Relaxed crystal structures

GdAg8Hg15BeB7Se32 (P-4), relaxed in r2SCAN+rVV10:
{"group": "P-4", "cell": {"a": 11.625, "c": 11.3}, "sites": [["Gd", "1a", 0, 0, 0], ["Hg", "1c", 0.5, 0.5, 0], ["Hg", "2g", 0, 0.5, -0.0314], ["Hg", "4h", 0.2474, 0.252, 0.4909], ["Be", "1b", 0, 0, 0.5], ["B", "1d", 0.5, 0.5, 0.5], ["B", "2g", 0, 0.5, 0.507], ["B", "4h", 0.2582, 0.2513, -0.0009], ["Ag", "4h", 0.2297, -0.0018, 0.226], ["Ag", "4h", 0.2461, 0.4887, 0.2529], ["Hg", "4h", 0.0175, 0.2759, 0.2608], ["Hg", "4h", 0.5192, 0.2497, 0.2588], ["Se", "4h", 0.1066, 0.8911, 0.6182], ["Se", "4h", 0.5943, 0.891, 0.6015], ["Se", "4h", 0.0898, 0.3846, 0.6135], ["Se", "4h", 0.6024, 0.4001, 0.6089], ["Se", "4h", 0.3528, 0.1545, 0.119], ["Se", "4h", 0.86, 0.1661, 0.1091], ["Se", "4h", 0.3478, 0.6373, 0.1107], ["Se", "4h", 0.8487, 0.6401, 0.0937]]}

EuAg8Hg15B8Se32 (P-4), relaxed in r2SCAN+rVV10:
{"group": "P-4", "cell": {"a": 11.719, "c": 11.14}, "sites": [["Eu", "1a", 0, 0, 0], ["Hg", "1c", 0.5, 0.5, 0], ["Hg", "2g", 0, 0.5, -0.0087], ["Hg", "4h", 0.2488, 0.2519, 0.5039], ["B", "1b", 0, 0, 0.5], ["B", "1d", 0.5, 0.5, 0.5], ["B", "2g", 0, 0.5, 0.5033], ["B", "4h", 0.2574, 0.2546, -0.0055], ["Ag", "4h", 0.2427, 0.0039, 0.2406], ["Ag", "4h", 0.2477, 0.496, 0.2535], ["Hg", "4h", 0.0079, 0.2582, 0.2522], ["Hg", "4h", 0.5044, 0.2497, 0.2539], ["Se", "4h", 0.1001, 0.8961, 0.6084], ["Se", "4h", 0.5979, 0.8963, 0.6065], ["Se", "4h", 0.0945, 0.3927, 0.6131], ["Se", "4h", 0.601, 0.3968, 0.6074], ["Se", "4h", 0.3515, 0.1505, 0.1092], ["Se", "4h", 0.845, 0.1604, 0.1172], ["Se", "4h", 0.3535, 0.6386, 0.112], ["Se", "4h", 0.8468, 0.6436, 0.102]]}

GdAg8Hg15BeB7Se32 (P2), relaxed in r2SCAN+rVV10:
{"group": "P2", "cell": {"a": 11.644, "b": 11.187, "c": 11.635, "beta": 91.07}, "sites": [["Gd", "1a", 0, 0.1344, 0], ["Hg", "1d", 0.5, -0.0212, 0.5], ["Hg", "1c", 0.5, 0.9729, 0], ["Hg", "1b", 0, 0.0029, 0.5], ["Hg", "2e", 0.2383, 0.5044, 0.258], ["Hg", "2e", 0.7556, 0.5254, 0.2657], ["Be", "1a", 0, 0.4813, 0], ["B", "1d", 0.5, 0.5068, 0.5], ["B", "1c", 0.5, 0.5075, 0], ["B", "1b", 0, 0.4982, 0.5], ["B", "2e", 0.2438, 0.004, 0.2489], ["B", "2e", 0.7397, -0.0005, 0.2586], ["Ag", "2e", -0.0164, 0.2509, 0.2538], ["Ag", "2e", 0.7634, 0.7628, 0.9925], ["Ag", "2e", 0.5077, 0.2623, 0.2543], ["Ag", "2e", 0.7735, 0.7373, 0.4977], ["Hg", "2e", 0.2977, 0.2504, 0.013], ["Hg", "2e", 0.9901, 0.7806, 0.2048], ["Hg", "2e", 0.26, 0.2466, 0.4973], ["Hg", "2e", 0.4831, 0.753, 0.2489], ["Se", "2e", 0.8898, 0.6043, 0.1023], ["Se", "2e", 0.8898, 0.3604, 0.8951], ["Se", "2e", 0.9176, 0.6124, 0.6138], ["Se", "2e", 0.3994, 0.4058, 0.8897], ["Se", "2e", 0.3869, 0.6099, 0.0972], ["Se", "2e", 0.892, 0.3895, 0.4031], ["Se", "2e", 0.3997, 0.6213, 0.5962], ["Se", "2e", 0.4001, 0.3985, 0.3954], ["Se", "2e", 0.143, 0.1131, 0.3495], ["Se", "2e", 0.6492, 0.8814, 0.1522], ["Se", "2e", 0.1762, 0.1205, 0.8417], ["Se", "2e", 0.1368, 0.9318, 0.1223], ["Se", "2e", 0.6327, 0.0999, 0.3587], ["Se", "2e", 0.6708, 0.8823, 0.6459], ["Se", "2e", 0.6302, 0.0979, 0.8372], ["Se", "2e", 0.1485, 0.8923, 0.6478]]}

GdAg8Hg16B7Se32 (P-4), relaxed in r2SCAN+rVV10:
{"group": "P-4", "cell": {"a": 11.644, "c": 11.489}, "sites": [["Gd", "1b", 0, 0, 0.5], ["Hg", "1a", 0, 0, 0], ["Hg", "1c", 0.5, 0.5, 0], ["Hg", "2g", 0, 0.5, -0.0272], ["Hg", "4h", 0.2562, 0.2646, 0.4952], ["B", "1d", 0.5, 0.5, 0.5], ["B", "2g", 0, 0.5, 0.5021], ["B", "4h", 0.2548, 0.2494, -0.0034], ["Ag", "4h", 0.2428, 0.9896, 0.2442], ["Ag", "4h", 0.249, 0.4882, 0.2615], ["Hg", "4h", 1.0018, 0.2881, 0.2317], ["Hg", "4h", 0.5108, 0.246, 0.2413], ["Se", "4h", 0.139, 0.8753, 0.6403], ["Se", "4h", 0.5981, 0.893, 0.6037], ["Se", "4h", 0.0981, 0.394, 0.6105], ["Se", "4h", 0.6038, 0.4072, 0.6106], ["Se", "4h", 0.3471, 0.1479, 0.1131], ["Se", "4h", 0.8563, 0.1551, 0.108], ["Se", "4h", 0.3435, 0.6371, 0.1121], ["Se", "4h", 0.8405, 0.6328, 0.0909]]}

GdAg8Hg15ZnB7Se32 (P-4), relaxed in r2SCAN+rVV10:
{"group": "P-4", "cell": {"a": 11.649, "c": 11.337}, "sites": [["Gd", "1a", 0, 0, 0], ["Hg", "1c", 0.5, 0.5, 0], ["Hg", "2g", 0, 0.5, -0.0398], ["Hg", "4h", 0.2487, 0.2563, 0.4854], ["Zn", "1b", 0, 0, 0.5], ["B", "1d", 0.5, 0.5, 0.5], ["B", "2g", 0, 0.5, 0.5076], ["B", "4h", 0.2603, 0.2507, -0.0011], ["Ag", "4h", 0.2289, -0.0043, 0.2206], ["Ag", "4h", 0.2453, 0.4844, 0.2574], ["Hg", "4h", 0.0173, 0.2889, 0.2547], ["Hg", "4h", 0.5264, 0.2483, 0.2571], ["Se", "4h", 0.1171, 0.8865, 0.6306], ["Se", "4h", 0.594, 0.8898, 0.5993], ["Se", "4h", 0.0887, 0.3825, 0.6128], ["Se", "4h", 0.604, 0.4046, 0.6103], ["Se", "4h", 0.3537, 0.1562, 0.1213], ["Se", "4h", 0.8619, 0.169, 0.1077], ["Se", "4h", 0.3452, 0.6339, 0.1115], ["Se", "4h", 0.8453, 0.6362, 0.0884]]}

GdAg8Hg15ZnB7Se32 (P-4), relaxed in r2SCAN:
{"group": "P-4", "cell": {"a": 11.72, "c": 11.438}, "sites": [["Gd", "1a", 0, 0, 0], ["Hg", "1c", 0.5, 0.5, 0], ["Hg", "2g", 0, 0.5, -0.027], ["Hg", "4h", 0.2508, 0.2563, 0.4865], ["Zn", "1b", 0, 0, 0.5], ["B", "1d", 0.5, 0.5, 0.5], ["B", "2g", 0, 0.5, 0.5053], ["B", "4h", 0.2583, 0.2515, -0.0014], ["Ag", "4h", 0.2366, -0.0044, 0.2252], ["Ag", "4h", 0.247, 0.491, 0.2541], ["Hg", "4h", 0.0156, 0.2803, 0.2564], ["Hg", "4h", 0.5185, 0.2476, 0.2567], ["Se", "4h", 0.1149, 0.8827, 0.628], ["Se", "4h", 0.5951, 0.8915, 0.6013], ["Se", "4h", 0.0919, 0.3864, 0.6107], ["Se", "4h", 0.6011, 0.4024, 0.6102], ["Se", "4h", 0.3541, 0.1541, 0.1153], ["Se", "4h", 0.8587, 0.1648, 0.108], ["Se", "4h", 0.3482, 0.6382, 0.1107], ["Se", "4h", 0.8455, 0.6391, 0.0938]]}

GdAg8CuHg14B8Se32 (P-4), relaxed in r2SCAN+rVV10:
{"group": "P-4", "cell": {"a": 11.52, "c": 11.318}, "sites": [["Gd", "1a", 0, 0, 0], ["Cu", "1c", 0.5, 0.5, 0], ["Hg", "2g", 0, 0.5, -0.0289], ["Hg", "4h", 0.2497, 0.2543, 0.4981], ["B", "1b", 0, 0, 0.5], ["B", "1d", 0.5, 0.5, 0.5], ["B", "2g", 0, 0.5, 0.5056], ["B", "4h", 0.2607, 0.2548, 0.0024], ["Ag", "4h", 0.2296, -0.0019, 0.2263], ["Ag", "4h", 0.2544, 0.4988, 0.2467], ["Hg", "4h", 0.016, 0.2689, 0.2623], ["Hg", "4h", 0.528, 0.2559, 0.2548], ["Se", "4h", 0.098, 0.8937, 0.6091], ["Se", "4h", 0.5941, 0.8906, 0.6041], ["Se", "4h", 0.09, 0.3851, 0.6136], ["Se", "4h", 0.6024, 0.3998, 0.6102], ["Se", "4h", 0.3533, 0.1552, 0.1224], ["Se", "4h", 0.8572, 0.1677, 0.1075], ["Se", "4h", 0.3599, 0.6302, 0.0947], ["Se", "4h", 0.8502, 0.6403, 0.0996]]}

LiGdAg8Hg14B8Se32 (P-4), relaxed in r2SCAN+rVV10:
{"group": "P-4", "cell": {"a": 11.616, "c": 11.201}, "sites": [["Gd", "1a", 0, 0, 0], ["Li", "1c", 0.5, 0.5, 0], ["Hg", "2g", 0, 0.5, -0.0251], ["Hg", "4h", 0.2487, 0.2549, 0.5004], ["B", "1b", 0, 0, 0.5], ["B", "1d", 0.5, 0.5, 0.5], ["B", "2g", 0, 0.5, 0.5071], ["B", "4h", 0.2571, 0.2508, -0.0001], ["Ag", "4h", 0.2327, -0.002, 0.2326], ["Ag", "4h", 0.2521, 0.4995, 0.2472], ["Hg", "4h", 0.0148, 0.2684, 0.2619], ["Hg", "4h", 0.5207, 0.2582, 0.2504], ["Se", "4h", 0.0993, 0.8947, 0.6083], ["Se", "4h", 0.5948, 0.8919, 0.603], ["Se", "4h", 0.0932, 0.3891, 0.6161], ["Se", "4h", 0.6013, 0.3984, 0.6099], ["Se", "4h", 0.3514, 0.1518, 0.1196], ["Se", "4h", 0.8583, 0.163, 0.11], ["Se", "4h", 0.3534, 0.6348, 0.096], ["Se", "4h", 0.8497, 0.6426, 0.1001]]}

GdAg8Hg15ZnB7Se32 (P2), relaxed in r2SCAN+rVV10:
{"group": "P2", "cell": {"a": 11.651, "b": 11.249, "c": 11.658, "beta": 91.21}, "sites": [["Gd", "1a", 0, 0.1378, 0], ["Hg", "1d", 0.5, -0.0187, 0.5], ["Hg", "1c", 0.5, 0.9656, 0], ["Hg", "1b", 0, 0.0053, 0.5], ["Hg", "2e", 0.2378, 0.5037, 0.2634], ["Hg", "2e", 0.7585, 0.5327, 0.2747], ["Zn", "1a", 0, 0.4802, 0], ["B", "1d", 0.5, 0.506, 0.5], ["B", "1c", 0.5, 0.5075, 0], ["B", "1b", 0, 0.4956, 0.5], ["B", "2e", 0.2441, 0.0045, 0.2509], ["B", "2e", 0.7387, 0.0015, 0.2591], ["Ag", "2e", -0.0227, 0.2491, 0.2545], ["Ag", "2e", 0.7534, 0.7669, 0.9884], ["Ag", "2e", 0.5109, 0.2665, 0.2491], ["Ag", "2e", 0.7788, 0.7356, 0.4988], ["Hg", "2e", 0.3108, 0.2458, 0.0164], ["Hg", "2e", 0.9872, 0.7919, 0.2012], ["Hg", "2e", 0.2618, 0.2453, 0.4949], ["Hg", "2e", 0.4803, 0.7534, 0.2523], ["Se", "2e", 0.8809, 0.6159, 0.1082], ["Se", "2e", 0.8808, 0.3473, 0.8872], ["Se", "2e", 0.9216, 0.6103, 0.6154], ["Se", "2e", 0.3946, 0.4093, 0.8918], ["Se", "2e", 0.3882, 0.6083, 0.1007], ["Se", "2e", 0.8904, 0.3876, 0.4049], ["Se", "2e", 0.4, 0.6227, 0.5929], ["Se", "2e", 0.4023, 0.3973, 0.3944], ["Se", "2e", 0.1421, 0.1131, 0.3495], ["Se", "2e", 0.6472, 0.8812, 0.1558], ["Se", "2e", 0.1793, 0.1197, 0.8447], ["Se", "2e", 0.14, 0.9335, 0.1216], ["Se", "2e", 0.6316, 0.1025, 0.358], ["Se", "2e", 0.6723, 0.8829, 0.6425], ["Se", "2e", 0.6257, 0.0934, 0.8327], ["Se", "2e", 0.1498, 0.8948, 0.6465]]}

GdAg8Hg15ZnB7Se32 (P1), relaxed in r2SCAN+rVV10:
{"group": "P1", "cell": {"a": 11.612, "b": 11.156, "c": 11.763, "alpha": 90.57, "beta": 93.58, "gamma": 90.46}, "sites": [["Gd", "1a", -0.0536, 0.1076, 0.9397], ["Zn", "1a", 0.7307, 1.0004, 0.2753], ["Hg", "1a", 0.4857, 0.9874, 0.4807], ["Hg", "1a", 0.5346, 0.9751, -0.0328], ["Hg", "1a", 0.0379, -0.017, 0.4618], ["Hg", "1a", 0.1731, 0.4798, 0.2661], ["Hg", "1a", 0.7026, 0.4783, 0.7755], ["Hg", "1a", 0.7275, 0.5156, 0.3613], ["Hg", "1a", 0.2199, 0.4848, 0.7704], ["Hg", "1a", 0.3218, 0.2318, 0.0103], ["Hg", "1a", 0.7467, 0.2917, 1.0789], ["Hg", "1a", 0.9863, 0.776, 0.1925], ["Hg", "1a", -0.0035, 0.7552, 0.7302], ["Hg", "1a", 0.3092, 0.2453, 0.5153], ["Hg", "1a", 0.7823, 0.2118, 0.5216], ["Hg", "1a", 0.4602, 0.7502, 0.2104], ["Hg", "1a", 0.5033, 0.759, 0.7339], ["B", "1a", 0.0024, 0.4904, -0.0066], ["B", "1a", 0.4831, 0.5141, 0.5096], ["B", "1a", 0.4923, 0.5111, -0.0044], ["B", "1a", 0.0013, 0.4947, 0.5067], ["B", "1a", 0.2424, 0.0071, 0.2435], ["B", "1a", 0.7564, -0.0116, 0.7542], ["B", "1a", 0.2579, 1.0036, 0.751], ["Ag", "1a", 1.0132, 0.2663, 0.2422], ["Ag", "1a", 0.0243, 0.2764, 0.7493], ["Ag", "1a", 0.7786, 0.7337, 1.0225], ["Ag", "1a", 0.2398, 0.7691, 0.0143], ["Ag", "1a", 0.4807, 0.2805, 0.2416], ["Ag", "1a", 0.5406, 0.259, 0.7488], ["Ag", "1a", 0.7715, 0.733, 0.5218], ["Ag", "1a", 0.244, 0.7364, 0.5059], ["Se", "1a", 0.9065, 0.5688, 0.113], ["Se", "1a", 0.094, 0.6112, 0.9032], ["Se", "1a", 0.8902, 0.3741, 0.8944], ["Se", "1a", 0.1163, 0.3664, 0.0738], ["Se", "1a", 0.8975, 0.5725, 0.621], ["Se", "1a", 0.0729, 0.6183, 0.4044], ["Se", "1a", 0.4116, 0.3879, 0.8825], ["Se", "1a", 0.5938, 0.4351, 0.1271], ["Se", "1a", 0.3647, 0.5843, 0.0867], ["Se", "1a", 0.5973, 0.6247, 0.9097], ["Se", "1a", 0.8979, 0.3775, 0.4], ["Se", "1a", 0.1164, 0.3776, 0.5863], ["Se", "1a", 0.3807, 0.5968, 0.6205], ["Se", "1a", 0.5643, 0.6468, 0.4192], ["Se", "1a", 0.3815, 0.4131, 0.3915], ["Se", "1a", 0.6053, 0.396, 0.5835], ["Se", "1a", 0.1658, 0.1271, 0.349], ["Se", "1a", 0.8834, 0.0798, 0.6725], ["Se", "1a", 0.6374, 0.8637, 0.1383], ["Se", "1a", 0.3505, 0.8846, 0.8553], ["Se", "1a", 0.1694, 0.1202, 0.8491], ["Se", "1a", 0.8595, 0.1128, 0.1542], ["Se", "1a", 0.1281, 0.9341, 0.1177], ["Se", "1a", 0.8568, 0.8774, 0.8632], ["Se", "1a", 0.6191, 0.139, 0.3759], ["Se", "1a", 0.381, 0.0937, 0.6628], ["Se", "1a", 0.6547, 0.8895, 0.6373], ["Se", "1a", 0.3259, 0.8753, 0.3447], ["Se", "1a", 0.6806, 0.111, 0.8587], ["Se", "1a", 0.379, 0.0818, 0.1633], ["Se", "1a", 0.1549, 0.8933, 0.6442], ["Se", "1a", 0.8666, 0.8638, 0.3684]]}

AgHg2BSe4 (P1), no spin, relaxed in r2SCAN+rVV10:
{"group": "P1", "cell": {"a": 11.287, "b": 5.762, "c": 5.78, "alpha": 89.57, "beta": 90.91, "gamma": 89.26}, "sites": [["Ag", "1a", 0.4519, 0.1439, 0.959], ["Ag", "1a", 0.9779, 0.6299, 0.456], ["Hg", "1a", 0.2002, 0.2684, 0.4579], ["Hg", "1a", 0.4636, 0.6762, 0.4147], ["Hg", "1a", 0.7089, 0.6929, 0.9474], ["Hg", "1a", 0.9464, 0.1076, 0.9397], ["B", "1a", 0.2115, 0.6946, 0.943], ["B", "1a", 0.7102, 0.1841, 0.4514], ["Se", "1a", 0.0918, 0.4757, 0.1042], ["Se", "1a", 0.1101, 0.8948, 0.712], ["Se", "1a", 0.3008, 0.9008, 0.172], ["Se", "1a", 0.3317, 0.4925, 0.7617], ["Se", "1a", 0.5972, 0.9837, 0.649], ["Se", "1a", 0.6038, 0.3711, 0.2221], ["Se", "1a", 0.818, 0.3858, 0.6568], ["Se", "1a", 0.8204, 0.9521, 0.2767]]}
